Relaxed structures from a DFT study of the reaction O-Hf(NEtMe)3* + H2O → O-Hf(NEtMe)2(OH)* + HNEtMe (co-reactant's ligand exchange; following O-H* + Hf(NEtMe)4 → O-Hf(NEtMe)3* + HNEtMe; the grafted Hf is bonded to one O and one OH of the surface) on α-cristobalite SiO2(101) with 4.9 single silanols per nm²

They can include metastable forms and reference structures, such as a clean host or a free molecule. Learned potentials proposed many of the starting structures, and made any amorphous part.

A slab (C9H39HfN3O64Si32), relaxed in r2SCAN+rVV10 with the first 40 atoms held:
148
Lattice="12.8567 0 0 -2.0524 12.6918 0 0 0 27.5" pbc="T T F"
H 7.08 2.814 6
H 3.353 5.987 6
H -0.375 9.16 6
H 8.755 12.333 6
H 1.73 0.184 6.474
H 10.859 3.357 6.474
H 7.132 6.53 6.474
H 3.405 9.703 6.474
O 5.86 1.102 7.332
O 2.133 4.275 7.332
O 11.262 7.448 7.332
O 7.535 10.621 7.332
Si 6.589 2.542 7.355
Si 2.862 5.715 7.355
Si -0.866 8.888 7.355
Si 8.264 12.061 7.355
Si 2.254 0.294 7.843
O 9.266 0.518 7.774
Si 11.383 3.467 7.843
O 5.539 3.691 7.774
Si 7.656 6.64 7.843
O 1.812 6.864 7.774
Si 3.929 9.813 7.843
O 10.942 10.037 7.774
O 0 2.816 7.898
O 9.129 5.989 7.898
O 5.402 9.162 7.898
O 1.675 12.335 7.898
Si 5.232 0.017 8.345
O 2.383 1.84 8.29
Si 1.505 3.19 8.345
O 11.512 5.013 8.29
Si 10.634 6.363 8.345
O 7.785 8.186 8.29
Si 6.907 9.536 8.345
O 4.058 11.358 8.29
O 7.806 2.577 8.414
O 4.078 5.75 8.414
O 0.351 8.923 8.414
O 9.48 12.096 8.414
Si 9.107 1.72 8.852
O 10.407 2.677 8.865
Si 5.378 4.892 8.852
O 6.679 5.85 8.863
Si 1.651 8.063 8.851
O 2.952 9.021 8.863
Si 10.781 11.238 8.853
O -0.776 12.196 8.863
O 5.22 0.687 9.811
O 1.522 3.825 9.827
O 10.656 7.004 9.824
O 6.908 10.184 9.826
O 1.471 7.454 10.336
O 10.592 10.659 10.348
O 8.934 1.141 10.354
O 5.202 4.314 10.35
O 9.195 5.343 11.24
O 5.464 8.521 11.247
O 1.711 11.724 11.217
Si 4.54 0.45 11.254
O 0.069 2.175 11.264
Si 0.857 3.592 11.274
Si 9.981 6.759 11.262
Si 6.255 9.931 11.275
O 3.552 1.662 11.64
O -0.161 4.807 11.598
O 8.958 7.964 11.593
O 5.232 11.125 11.658
Si 9.411 1.361 11.887
Si 5.669 4.537 11.885
Si 1.939 7.703 11.867
Si 11.084 10.86 11.881
O -0.306 10.244 12.12
O 10.874 0.749 12.166
O 7.137 3.92 12.155
O 5.799 6.106 12.242
O 3.406 7.088 12.152
O 2.068 9.275 12.175
O 5.747 0.471 12.338
O 9.517 2.926 12.26
O -1.663 12.427 12.258
Si 12.428 1.118 12.396
O 2.003 3.622 12.41
Si 8.685 4.303 12.381
O 11.136 6.783 12.396
Si 4.952 7.472 12.379
O 7.424 9.955 12.393
Si 1.245 10.658 12.363
Si -0.386 5.934 12.741
Si 8.746 9.089 12.74
Si 5.001 12.312 12.724
O 8.344 0.581 12.829
Si 3.335 2.782 12.806
O 4.612 3.783 12.84
O 0.877 6.94 12.825
O 10.021 10.076 12.82
O 8.921 4.98 13.846
O 5.187 8.139 13.849
O 1.573 11.292 13.786
O -0.19 1.773 13.869
H 0.723 1.763 14.191
H 6.099 1.764 14.231
O 3.018 2.131 14.24
H 9.833 4.948 14.168
O -0.73 5.226 14.169
H 6.103 8.133 14.161
O 8.397 8.374 14.163
O 4.604 11.704 14.205
H 8.784 7.508 14.33
H -0.284 4.398 14.373
H 4.98 10.865 14.498
H 2.634 8.673 14.741
H 3.721 1.741 14.866
H 1.816 0.016 15.127
H -1.101 10.365 15.058
C 6.043 1.88 15.311
H 10.461 11.555 15.26
H 5.894 2.95 15.497
Hf 2.44 11.753 15.512
H 7.016 1.602 15.739
C -1.521 11.109 15.739
C 2.33 8.48 15.772
N 4.944 1.092 15.877
H 2.204 7.402 15.881
H 1.358 8.952 15.944
C -0.482 12.18 16.055
H 4.33 8.487 16.558
N 3.567 10.441 16.584
H 10.995 10.595 16.639
N 0.755 11.661 16.628
H 1.133 0.24 16.733
C 3.378 9.01 16.735
H 4.084 3.556 16.77
H 2.748 2.429 17.01
H 5.598 10.491 17.202
C 4.695 1.528 17.267
H 4.746 12.039 17.289
C 3.739 2.711 17.369
C 4.627 10.958 17.428
H 5.656 1.785 17.733
H 4.283 0.697 17.847
H 3.087 8.777 17.773
H -0.094 10.302 18.027
C 0.591 11.158 17.974
H 3.649 3.044 18.405
H 1.553 10.833 18.373
H 4.425 10.783 18.495
H 0.19 11.935 18.645
